Relaxed structures from a DFT study of these cases:
- a regular Si-Si bond with added H near the interface of nitrided SiO2 on Si(001)
- a regular Si-Si bond near the interface of nitrided SiO2 on Si(001)

They can include metastable forms and reference structures, such as a clean host or a free molecule. Learned potentials proposed many of the starting structures, and made any amorphous part.

A periodic cell (H6N9O79Si169, charge -1), relaxed in r2SCAN:
263
Lattice="12.1738 0 0 0 12.1738 0 0.1774 0.0424 29.7856" pbc="T T T"
O 0.754 5.765 0.132
O 4.868 9.846 0.163
O 7.221 2.592 0.299
Si 10.701 11.723 0.334
Si 1.618 0.288 0.369
Si 8.77 3.049 0.552
O 1.301 3.403 0.633
Si 4.041 5.382 0.551
Si 10.779 7.877 0.594
Si 6.365 10.365 0.609
Si 5.788 1.913 0.663
Si 8.498 6.993 0.725
Si 3.423 9.276 0.72
Si 0.083 6.337 1.561
Si 9.799 1.262 1.732
Si 1.419 2.208 1.748
Si 10.951 9.875 1.804
Si 4.862 3.663 1.901
Si 8.62 4.963 1.885
Si 3.765 7.29 1.874
Si 7.356 8.643 1.898
Si 6.111 0.037 2
Si 2.426 10.935 1.963
Si 11.65 1.845 3.1
Si 10.567 5.44 3.091
Si 1.847 6.757 3.124
Si 8.034 0.619 3.216
Si 6.746 4.325 3.197
Si 5.565 7.92 3.241
Si 9.172 9.286 3.241
Si 0.601 10.305 3.244
Si 3.086 2.973 3.251
Si 4.247 11.645 3.297
Si 9.864 7.33 4.444
Si 0.044 0.029 4.53
Si 7.386 2.477 4.533
Si 11.063 3.651 4.525
Si 2.438 4.886 4.488
Si 6.156 6.109 4.6
Si 1.26 8.51 4.586
Si 4.907 9.764 4.566
Si 3.708 1.249 4.688
Si 8.587 11.03 4.657
Si 5.582 1.865 5.949
Si 9.214 3.083 5.892
Si 0.67 4.282 5.916
Si 4.278 5.494 5.883
Si 8.034 6.726 5.869
Si 11.609 7.922 5.919
Si 3.095 9.142 5.926
Si 6.731 10.385 5.938
Si 1.845 0.626 5.954
Si 10.437 11.617 5.96
Si 6.15 0.029 7.307
Si 9.813 1.272 7.288
Si 1.27 2.474 7.296
Si 4.925 3.695 7.277
Si 8.608 4.912 7.263
Si 0.051 6.106 7.279
Si 3.702 7.312 7.276
Si 7.384 8.54 7.255
Si 11.028 9.758 7.287
Si 2.482 10.964 7.287
Si 7.993 0.634 8.64
Si 3.105 3.075 8.65
Si 6.759 4.319 8.623
Si 10.413 5.519 8.65
Si 1.877 6.721 8.644
Si 5.548 7.923 8.618
Si 9.191 9.158 8.638
Si 4.311 11.587 8.642
Si 11.626 1.875 8.66
Si 0.678 10.348 8.658
Si 0.069 0.021 9.984
Si 3.7 1.237 9.996
Si 7.377 2.476 9.964
Si 11.035 3.71 10.01
Si 2.514 4.916 10.015
Si 6.162 6.132 10.02
Si 9.792 7.34 10.019
Si 1.267 8.526 10.034
Si 4.919 9.746 9.989
Si 8.589 10.977 10.003
Si 5.548 1.852 11.307
Si 9.199 3.096 11.329
Si 6.747 10.354 11.339
Si 10.432 11.582 11.344
Si 1.881 0.617 11.366
Si 0.694 4.304 11.371
Si 4.332 5.554 11.396
Si 7.978 6.734 11.404
Si 11.602 7.947 11.401
Si 3.098 9.14 11.385
Si 9.838 1.266 12.638
Si 6.126 0.018 12.657
Si 1.319 2.466 12.706
Si 4.989 3.687 12.665
Si 8.597 4.883 12.743
Si 12.225 6.111 12.744
Si 2.438 10.949 12.745
Si 3.723 7.373 12.82
Si 7.365 8.569 12.759
Si 10.987 9.781 12.764
Si 8 0.627 13.915
Si 11.66 1.84 14.033
Si 3.201 3.06 14.012
Si 4.292 11.565 14.031
Si 6.769 4.258 14.095
Si 10.43 5.438 14.12
Si 1.837 6.751 14.133
Si 9.151 9.249 14.136
Si 5.576 7.995 14.193
Si 0.613 10.366 14.175
Si 2.528 4.855 15.349
Si 3.786 1.231 15.376
Si 7.403 2.379 15.35
Si 9.796 7.317 15.355
Si 8.679 11.197 15.446
Si 12.201 0.068 15.487
Si 11.039 3.588 15.488
Si 6.167 6.053 15.48
Si 1.185 8.538 15.589
Si 4.984 9.902 15.556
Si 5.777 1.277 16.622
Si 1.875 0.913 16.692
Si 9.337 2.454 16.664
Si 0.889 3.869 16.686
Si 4.173 5.829 16.712
Si 7.941 6.973 16.702
Si 6.665 11.223 16.686
Si 3.197 8.904 16.792
Si 11.384 8.072 16.882
H 10.805 9.44 16.944
Si 10.369 0.247 16.997
O 3.712 7.366 17.023
O 7.241 8.476 17.015
O 1.444 2.418 17.233
H 11.289 1.035 17.963
H 5.582 1.85 17.981
O 0.738 4.878 17.96
O 2.31 12.137 17.97
O 8.972 3.251 18.11
O 4.228 5.17 18.212
N 9.916 11.218 18.275
N 3.005 9.488 18.443
O 0.401 10.445 18.418
N 7.137 10.783 18.385
Si 7.024 9.077 18.521
Si 1.943 10.797 18.804
Si 8.412 6.657 18.995
O 5.556 8.675 19.037
Si 8.458 11.611 19.11
Si 11.195 7.439 19.24
Si 11.178 10.539 19.239
O 8.223 1.061 19.279
O 8.117 8.242 19.414
Si 8.378 2.666 19.499
Si 0.845 5.197 19.536
O 7.157 5.782 19.506
Si 4.055 8.723 19.603
Si 3.804 5.581 19.728
N 9.949 6.174 19.66
O 0.429 6.763 19.737
O 6.899 3.236 19.922
O 3.678 7.181 19.955
O 2.345 4.95 20.083
N 10.962 8.973 20.08
O 11.886 4.313 20.287
O 1.978 11.06 20.401
O 11.319 11.654 20.435
Si 6.548 4.702 20.53
Si 10.364 4.767 20.681
O 4.952 4.918 20.669
O 8.709 11.134 20.655
N 9.395 3.268 20.793
O 4.036 9.608 20.973
Si 10.053 11.636 21.445
Si 2.913 10.581 21.624
Si 10.722 8.977 21.806
O 7.34 4.996 21.924
O 9.813 0.863 22.127
O 10.486 5.318 22.229
Si 9.312 2.376 22.305
O 9.423 8.136 22.274
O 3.481 11.938 22.297
O 10.445 10.452 22.455
O 12.027 8.447 22.619
O 2.144 9.725 22.749
O 7.847 2.235 23.039
O 5.847 0.501 23.087
O 10.382 2.99 23.339
Si 7.04 5.633 23.374
Si 10.989 4.471 23.516
O 5.444 5.494 23.463
Si 4.307 0.315 23.553
O 0.425 4.425 23.598
O 7.399 7.205 23.553
Si 0.946 9.105 23.614
Si 8.72 8.141 23.74
Si 6.99 1.224 23.985
O 2.895 5.239 24.006
O 3.853 1.77 24.15
O 8.377 9.63 24.316
O 7.793 4.772 24.526
O 7.917 0.064 24.577
Si 4.372 5.421 24.635
O 1.455 7.918 24.591
O 0.372 10.265 24.574
Si 1.567 4.636 24.708
H 9.613 7.498 24.698
O 4.15 11.398 24.743
O 10.379 5.026 24.905
O 10.285 11.434 25.092
O 6.185 1.953 25.236
Si 8.729 10.981 25.154
Si 4.628 2.453 25.432
O 1.876 3.293 25.546
O 4.655 4.076 25.496
O 4.53 6.783 25.495
Si 8.978 4.634 25.627
Si 11.664 10.913 25.744
O 1.085 5.652 25.848
Si 0.903 7.227 25.945
O 5.36 9.388 25.886
Si 4.356 10.65 26.142
O 9.05 3.137 26.245
O 11.506 7.457 26.208
Si 5.269 7.86 26.456
O 0.354 12.058 26.485
O 2.978 9.997 26.714
O 8.361 10.753 26.712
O 8.719 5.648 26.839
O 6.748 7.363 26.797
N 3.77 2.038 26.893
O 11.269 9.887 26.924
Si 2.29 2.932 27.072
O 1.702 7.765 27.231
O 9.224 8.193 27.258
Si 10.822 8.402 27.32
O 4.853 11.742 27.25
O 10.798 1.492 27.475
Si 8.156 7.004 27.481
Si 9.393 2.266 27.576
O 1.153 2.024 27.735
Si 2.869 8.73 27.73
Si 12.244 0.846 27.76
N 8.232 1.047 27.841
H 7.267 1.341 27.759
O 4.3 7.95 27.757
Si 4.21 0.843 28.045
O 2.344 4.247 28.044
Si 8.442 11.549 28.12
O 9.536 3.314 28.825
O 11.359 8.072 28.794
O 9.862 11.333 28.897
O 2.947 0.41 28.967
O 5.347 1.48 29.005
O 7.295 10.856 29.026
O 7.945 6.781 29.054
H 5.124 5.624 29.174
O 2.563 9.179 29.238
N 0.214 0.108 29.342
Si 2.1 4.698 29.602

A periodic cell (H6N9O79Si169, charge +1), relaxed in r2SCAN:
263
Lattice="12.1738 0 0 0 12.1738 0 0.1774 0.0424 29.7856" pbc="T T T"
O 0.747 5.771 0.132
O 4.862 9.85 0.17
O 7.215 2.594 0.304
Si 10.697 11.722 0.336
Si 1.612 0.291 0.368
Si 8.764 3.049 0.556
O 1.291 3.412 0.641
Si 4.035 5.385 0.551
Si 10.767 7.881 0.597
Si 6.361 10.366 0.609
Si 5.782 1.915 0.665
Si 8.486 7 0.731
Si 3.417 9.282 0.726
Si 0.075 6.341 1.558
Si 9.792 1.261 1.735
Si 1.412 2.211 1.747
Si 10.944 9.877 1.81
Si 4.854 3.666 1.901
Si 8.61 4.966 1.883
Si 3.757 7.292 1.875
Si 7.348 8.648 1.907
Si 6.106 0.038 2.001
Si 2.419 10.94 1.969
Si 11.643 1.845 3.101
Si 10.558 5.443 3.089
Si 1.839 6.758 3.123
Si 8.027 0.619 3.217
Si 6.737 4.325 3.196
Si 5.556 7.921 3.244
Si 9.166 9.288 3.247
Si 0.595 10.305 3.247
Si 3.079 2.972 3.251
Si 4.242 11.645 3.3
Si 9.856 7.329 4.446
Si 0.035 0.029 4.53
Si 7.378 2.478 4.533
Si 11.054 3.652 4.521
Si 2.429 4.886 4.485
Si 6.148 6.107 4.6
Si 1.252 8.508 4.587
Si 4.897 9.763 4.57
Si 3.701 1.249 4.689
Si 8.578 11.031 4.661
Si 5.574 1.864 5.95
Si 9.207 3.082 5.889
Si 0.661 4.281 5.912
Si 4.269 5.491 5.881
Si 8.026 6.725 5.868
Si 11.601 7.92 5.919
Si 3.086 9.137 5.928
Si 6.722 10.382 5.94
Si 1.837 0.623 5.953
Si 10.429 11.616 5.96
Si 6.139 0.026 7.307
Si 9.803 1.271 7.285
Si 1.26 2.472 7.291
Si 4.916 3.694 7.277
Si 8.601 4.911 7.261
Si 0.045 6.103 7.278
Si 3.692 7.304 7.277
Si 7.374 8.536 7.255
Si 11.019 9.755 7.286
Si 2.471 10.96 7.287
Si 7.982 0.631 8.636
Si 3.092 3.073 8.644
Si 6.753 4.318 8.621
Si 10.407 5.517 8.648
Si 1.869 6.709 8.649
Si 5.538 7.917 8.617
Si 9.182 9.153 8.636
Si 4.299 11.583 8.642
Si 11.617 1.872 8.655
Si 0.668 10.34 8.658
Si 0.059 0.016 9.978
Si 3.681 1.236 9.988
Si 7.366 2.471 9.96
Si 11.028 3.706 10.004
Si 2.506 4.903 10.024
Si 6.152 6.127 10.02
Si 9.787 7.337 10.018
Si 1.261 8.517 10.035
Si 4.902 9.738 9.986
Si 8.576 10.972 9.996
Si 5.526 1.86 11.295
Si 9.19 3.098 11.319
Si 6.731 10.349 11.331
Si 10.421 11.573 11.333
Si 1.867 0.607 11.363
Si 0.68 4.288 11.378
Si 4.328 5.544 11.4
Si 7.974 6.726 11.399
Si 11.6 7.932 11.403
Si 3.087 9.128 11.39
Si 9.837 1.264 12.619
Si 6.072 12.188 12.628
Si 1.312 2.446 12.714
Si 4.983 3.68 12.679
Si 8.585 4.875 12.742
Si 7.341 8.559 12.749
Si 2.423 10.943 12.745
Si 12.221 6.095 12.752
Si 3.715 7.358 12.821
Si 10.998 9.782 12.756
Si 7.946 0.684 13.844
Si 11.644 1.821 14.042
Si 3.187 3.06 14.019
Si 4.264 11.564 14.038
Si 6.767 4.264 14.111
Si 10.416 5.421 14.117
Si 1.837 6.725 14.137
Si 9.167 9.187 14.1
Si 5.568 7.979 14.196
Si 0.614 10.347 14.19
Si 8.502 11.147 15.293
Si 3.753 1.234 15.383
Si 7.392 2.372 15.364
Si 2.528 4.843 15.374
Si 9.79 7.286 15.377
Si 12.213 0.052 15.524
Si 11.054 3.582 15.493
Si 6.162 6.054 15.505
Si 4.948 9.882 15.544
Si 1.2 8.512 15.584
Si 10.108 0.089 16.61
Si 5.745 1.293 16.637
Si 9.348 2.473 16.67
Si 0.888 3.874 16.72
Si 4.172 5.819 16.739
Si 7.936 6.972 16.728
Si 6.588 11.229 16.694
Si 1.876 0.929 16.755
Si 3.188 8.887 16.81
Si 11.415 8.017 16.88
H 10.888 9.409 16.911
O 3.71 7.357 17.048
O 7.275 8.504 17.024
O 1.389 2.409 17.298
H 9.506 10.32 17.685
H 5.582 1.84 18.01
O 0.723 4.892 17.982
O 2.339 12.16 18.024
O 9.011 3.235 18.12
O 4.233 5.163 18.236
N 9.861 11.135 18.191
O 0.42 10.496 18.376
N 7.132 10.786 18.382
Si 7.006 9.068 18.534
N 3.002 9.485 18.454
Si 1.969 10.802 18.829
Si 8.417 6.676 19.026
O 5.544 8.673 19.033
Si 11.214 7.436 19.247
Si 11.24 10.519 19.238
Si 8.36 11.652 19.167
O 8.263 1.086 19.276
O 8.127 8.276 19.424
Si 8.39 2.709 19.525
O 7.165 5.809 19.547
Si 0.851 5.203 19.563
Si 4.047 8.718 19.625
N 9.96 6.204 19.681
Si 3.808 5.576 19.753
O 0.446 6.776 19.754
O 6.905 3.26 19.907
O 3.677 7.179 19.971
O 2.348 4.944 20.097
N 11 9.001 20.065
O 11.883 4.33 20.308
O 11.213 11.78 20.26
O 1.936 11.018 20.431
Si 6.552 4.716 20.563
Si 10.371 4.797 20.721
O 4.956 4.919 20.69
O 8.704 11.139 20.657
N 9.396 3.302 20.808
O 4.043 9.629 20.968
Si 10.059 11.693 21.414
Si 2.916 10.581 21.653
Si 10.771 9.011 21.812
O 7.344 4.984 21.95
O 9.808 0.907 22.087
Si 9.296 2.413 22.331
O 10.484 5.346 22.259
O 9.442 8.222 22.251
O 3.477 11.952 22.288
O 10.57 10.529 22.375
O 12.063 8.461 22.604
O 2.178 9.707 22.776
O 7.83 2.246 23.033
O 5.844 0.503 23.087
O 10.377 3.013 23.35
Si 7.049 5.649 23.399
O 5.452 5.543 23.475
O 7.448 7.215 23.527
Si 4.301 0.322 23.561
O 0.423 4.44 23.607
Si 10.99 4.493 23.552
Si 0.969 9.101 23.641
Si 8.747 8.172 23.731
Si 6.979 1.23 23.996
O 2.896 5.245 24.001
O 3.851 1.776 24.15
O 8.399 9.662 24.291
O 7.795 4.783 24.545
O 7.935 0.085 24.563
Si 4.369 5.437 24.642
O 1.452 7.907 24.608
O 0.376 10.27 24.568
Si 1.575 4.641 24.716
H 9.67 7.535 24.662
O 4.137 11.393 24.734
O 10.373 5.041 24.933
O 10.299 11.445 25.07
O 6.178 1.956 25.24
Si 8.741 11.003 25.156
Si 4.62 2.462 25.439
O 1.881 3.293 25.544
O 4.662 4.084 25.484
O 4.505 6.793 25.509
Si 8.972 4.638 25.658
Si 11.668 10.919 25.744
O 1.089 5.647 25.86
O 5.352 9.393 25.884
Si 0.901 7.221 25.971
Si 4.345 10.651 26.141
O 11.503 7.451 26.218
O 9.048 3.135 26.251
Si 5.258 7.868 26.465
O 0.36 12.057 26.487
O 2.966 9.997 26.71
O 8.371 10.766 26.706
O 6.739 7.361 26.784
N 3.767 2.047 26.897
O 8.707 5.647 26.868
O 11.255 9.886 26.907
Si 2.284 2.936 27.076
O 1.698 7.766 27.249
O 9.212 8.196 27.239
O 4.843 11.748 27.242
Si 10.809 8.405 27.319
O 10.79 1.479 27.469
Si 8.141 7.014 27.487
Si 9.389 2.261 27.585
O 1.144 2.029 27.735
Si 2.863 8.739 27.74
Si 12.24 0.846 27.762
H 7.259 1.346 27.805
O 4.298 7.966 27.77
N 8.225 1.046 27.853
Si 4.205 0.847 28.046
O 2.336 4.25 28.047
Si 8.439 11.549 28.126
O 9.537 3.309 28.831
O 11.338 8.089 28.797
O 9.859 11.326 28.901
O 2.941 0.415 28.968
O 5.345 1.477 29.006
O 7.29 10.847 29.021
O 7.924 6.813 29.061
H 5.122 5.627 29.177
O 2.556 9.195 29.245
N 0.209 0.108 29.344
Si 2.092 4.703 29.604

A periodic cell (H6N9O79Si169, charge +1), relaxed in r2SCAN:
263
Lattice="12.1738 0 0 0 12.1738 0 0.1774 0.0424 29.7856" pbc="T T T"
O 0.745 5.769 0.128
O 4.863 9.843 0.169
O 7.216 2.591 0.307
Si 10.698 11.714 0.335
Si 1.614 0.287 0.369
Si 4.032 5.38 0.55
Si 8.766 3.044 0.559
O 1.283 3.41 0.645
Si 10.763 7.878 0.596
Si 6.361 10.359 0.612
Si 5.782 1.914 0.668
Si 8.483 6.997 0.735
Si 3.415 9.28 0.723
Si 0.073 6.339 1.555
Si 9.792 1.254 1.734
Si 1.41 2.207 1.748
Si 10.943 9.871 1.812
Si 4.853 3.663 1.902
Si 8.611 4.962 1.884
Si 3.754 7.288 1.872
Si 7.347 8.643 1.913
Si 6.104 0.034 2
Si 2.419 10.936 1.969
Si 11.642 1.838 3.101
Si 10.559 5.439 3.088
Si 1.837 6.753 3.121
Si 8.027 0.613 3.216
Si 3.078 2.968 3.25
Si 6.737 4.321 3.196
Si 5.553 7.915 3.243
Si 9.166 9.284 3.25
Si 0.595 10.3 3.247
Si 4.242 11.64 3.299
Si 9.856 7.324 4.445
Si 0.034 0.024 4.53
Si 7.377 2.472 4.531
Si 11.053 3.646 4.52
Si 2.428 4.881 4.483
Si 6.146 6.103 4.599
Si 1.251 8.503 4.585
Si 4.896 9.758 4.569
Si 3.7 1.244 4.687
Si 8.578 11.027 4.662
Si 5.573 1.858 5.947
Si 9.206 3.077 5.888
Si 0.66 4.275 5.91
Si 4.268 5.486 5.879
Si 8.025 6.72 5.866
Si 11.601 7.915 5.918
Si 3.085 9.132 5.927
Si 6.721 10.377 5.939
Si 1.836 0.619 5.952
Si 10.428 11.611 5.961
Si 6.138 0.021 7.305
Si 9.802 1.267 7.285
Si 1.26 2.467 7.29
Si 4.914 3.688 7.274
Si 8.599 4.905 7.259
Si 0.046 6.098 7.276
Si 3.691 7.299 7.274
Si 7.373 8.53 7.252
Si 11.019 9.75 7.284
Si 2.47 10.956 7.285
Si 7.981 0.626 8.634
Si 3.092 3.068 8.643
Si 6.75 4.311 8.617
Si 10.406 5.512 8.643
Si 1.87 6.705 8.646
Si 5.536 7.912 8.614
Si 9.181 9.147 8.632
Si 4.298 11.578 8.639
Si 11.617 1.867 8.653
Si 0.668 10.335 8.656
Si 3.683 1.232 9.987
Si 7.363 2.466 9.958
Si 11.028 3.703 10.001
Si 2.506 4.899 10.023
Si 6.147 6.12 10.015
Si 9.786 7.332 10.014
Si 1.261 8.512 10.031
Si 4.901 9.732 9.982
Si 8.575 10.967 9.993
Si 0.059 12.185 9.975
Si 5.526 1.856 11.297
Si 9.189 3.092 11.314
Si 6.729 10.344 11.326
Si 10.421 11.564 11.328
Si 1.869 0.602 11.36
Si 0.679 4.286 11.376
Si 4.325 5.542 11.402
Si 7.968 6.72 11.387
Si 11.599 7.928 11.398
Si 3.087 9.122 11.387
Si 9.835 1.257 12.61
Si 6.075 12.181 12.628
Si 1.315 2.445 12.707
Si 4.98 3.677 12.681
Si 8.582 4.871 12.731
Si 12.221 6.094 12.75
Si 7.333 8.548 12.737
Si 2.428 10.937 12.74
Si 3.709 7.355 12.826
Si 10.997 9.774 12.753
Si 7.959 0.655 13.844
Si 11.652 1.797 14.027
Si 3.183 3.059 14.023
Si 4.267 11.557 14.038
Si 6.769 4.268 14.106
Si 10.408 5.426 14.107
Si 1.827 6.731 14.147
Si 9.156 9.172 14.082
Si 5.564 7.982 14.195
Si 0.619 10.343 14.179
Si 7.374 2.361 15.346
Si 8.511 11.113 15.292
Si 3.753 1.229 15.379
Si 2.518 4.843 15.38
Si 9.784 7.287 15.373
Si 12.212 0.037 15.516
Si 11.063 3.578 15.461
Si 6.157 6.055 15.503
Si 1.187 8.522 15.595
Si 4.952 9.883 15.554
Si 9.401 2.304 16.512
Si 5.744 1.278 16.633
Si 1.873 0.912 16.747
Si 0.883 3.86 16.724
Si 4.168 5.821 16.738
Si 7.926 6.99 16.724
Si 6.611 11.225 16.693
Si 10.141 12.097 16.66
Si 3.185 8.891 16.814
Si 11.381 8.068 16.873
H 10.787 9.432 16.946
O 3.706 7.358 17.044
O 7.268 8.51 17.031
O 1.382 2.395 17.291
H 5.585 1.846 17.999
O 0.668 4.854 17.998
O 2.333 12.152 18.016
O 9.052 3.265 18.123
H 9.485 4.136 18.123
O 4.236 5.167 18.238
N 9.969 11.337 18.237
O 0.419 10.474 18.382
N 7.184 10.822 18.364
Si 7.038 9.117 18.534
N 3.007 9.489 18.456
Si 1.957 10.796 18.83
Si 8.392 6.706 19.035
O 5.566 8.732 19.032
Si 8.485 11.68 19.078
O 8.246 1.146 19.19
Si 11.195 7.47 19.225
Si 11.206 10.573 19.21
O 8.122 8.289 19.442
O 7.142 5.824 19.54
Si 8.364 2.695 19.607
Si 0.832 5.22 19.565
Si 4.07 8.747 19.623
Si 3.804 5.599 19.747
N 9.939 6.172 19.657
O 0.42 6.79 19.732
O 6.896 3.291 19.907
O 3.709 7.2 19.962
N 10.956 9.013 20.044
O 2.337 4.98 20.085
O 11.876 4.358 20.35
O 1.958 11.031 20.425
O 11.338 11.701 20.387
Si 6.532 4.749 20.573
O 8.746 11.227 20.612
O 4.938 4.93 20.698
N 9.402 3.307 20.83
Si 10.367 4.826 20.766
O 4.054 9.639 20.979
Si 10.095 11.687 21.429
Si 2.919 10.588 21.653
Si 10.736 9.01 21.79
O 7.348 5 21.946
O 9.868 0.914 22.105
O 9.432 8.175 22.243
O 10.46 5.367 22.299
O 3.472 11.959 22.297
Si 9.326 2.398 22.363
O 10.465 10.492 22.419
O 12.05 8.48 22.57
O 2.175 9.71 22.771
O 7.852 2.232 23.039
O 5.841 0.523 23.076
O 10.394 3.028 23.371
Si 7.055 5.643 23.409
O 5.46 5.519 23.48
Si 4.302 0.333 23.559
O 0.423 4.472 23.619
Si 10.992 4.511 23.585
O 7.442 7.207 23.552
Si 0.95 9.109 23.617
Si 8.752 8.158 23.732
Si 6.979 1.224 23.998
O 2.905 5.237 23.997
O 3.852 1.788 24.151
O 8.401 9.642 24.301
O 7.809 4.765 24.538
O 0.36 10.278 24.548
O 7.917 0.064 24.563
Si 4.373 5.433 24.645
O 1.418 7.909 24.587
Si 1.584 4.649 24.724
H 9.68 7.521 24.659
O 4.156 11.408 24.738
O 10.376 5.04 24.971
O 10.288 11.454 25.077
O 6.182 1.96 25.239
Si 8.736 10.99 25.157
Si 4.623 2.464 25.443
O 1.875 3.294 25.545
O 4.663 4.087 25.5
O 4.507 6.799 25.496
Si 8.967 4.627 25.674
Si 11.659 10.915 25.735
O 1.122 5.66 25.873
O 5.354 9.396 25.885
Si 0.893 7.231 25.963
Si 4.355 10.661 26.142
O 11.493 7.426 26.223
O 9.044 3.121 26.257
Si 5.251 7.871 26.462
O 0.356 12.043 26.488
O 2.971 10.017 26.708
O 8.366 10.755 26.708
O 6.726 7.358 26.793
N 3.766 2.043 26.897
O 8.677 5.63 26.882
O 11.246 9.869 26.886
Si 2.281 2.929 27.076
O 1.679 7.804 27.235
O 9.204 8.18 27.237
O 4.856 11.751 27.248
Si 10.801 8.392 27.314
O 10.79 1.47 27.471
Si 8.127 7.007 27.495
Si 9.389 2.249 27.591
O 1.144 2.017 27.73
Si 2.856 8.756 27.733
Si 12.24 0.834 27.762
H 7.259 1.335 27.817
O 4.281 7.966 27.759
N 8.226 1.035 27.861
Si 4.208 0.847 28.049
O 2.333 4.24 28.05
Si 8.441 11.536 28.127
O 9.539 3.301 28.833
O 11.33 8.091 28.796
O 9.864 11.314 28.897
O 2.945 0.412 28.969
O 5.345 1.483 29.008
O 7.294 10.835 29.026
O 7.913 6.813 29.069
H 5.116 5.621 29.174
O 2.554 9.203 29.242
N 0.211 0.101 29.345
Si 2.088 4.697 29.606
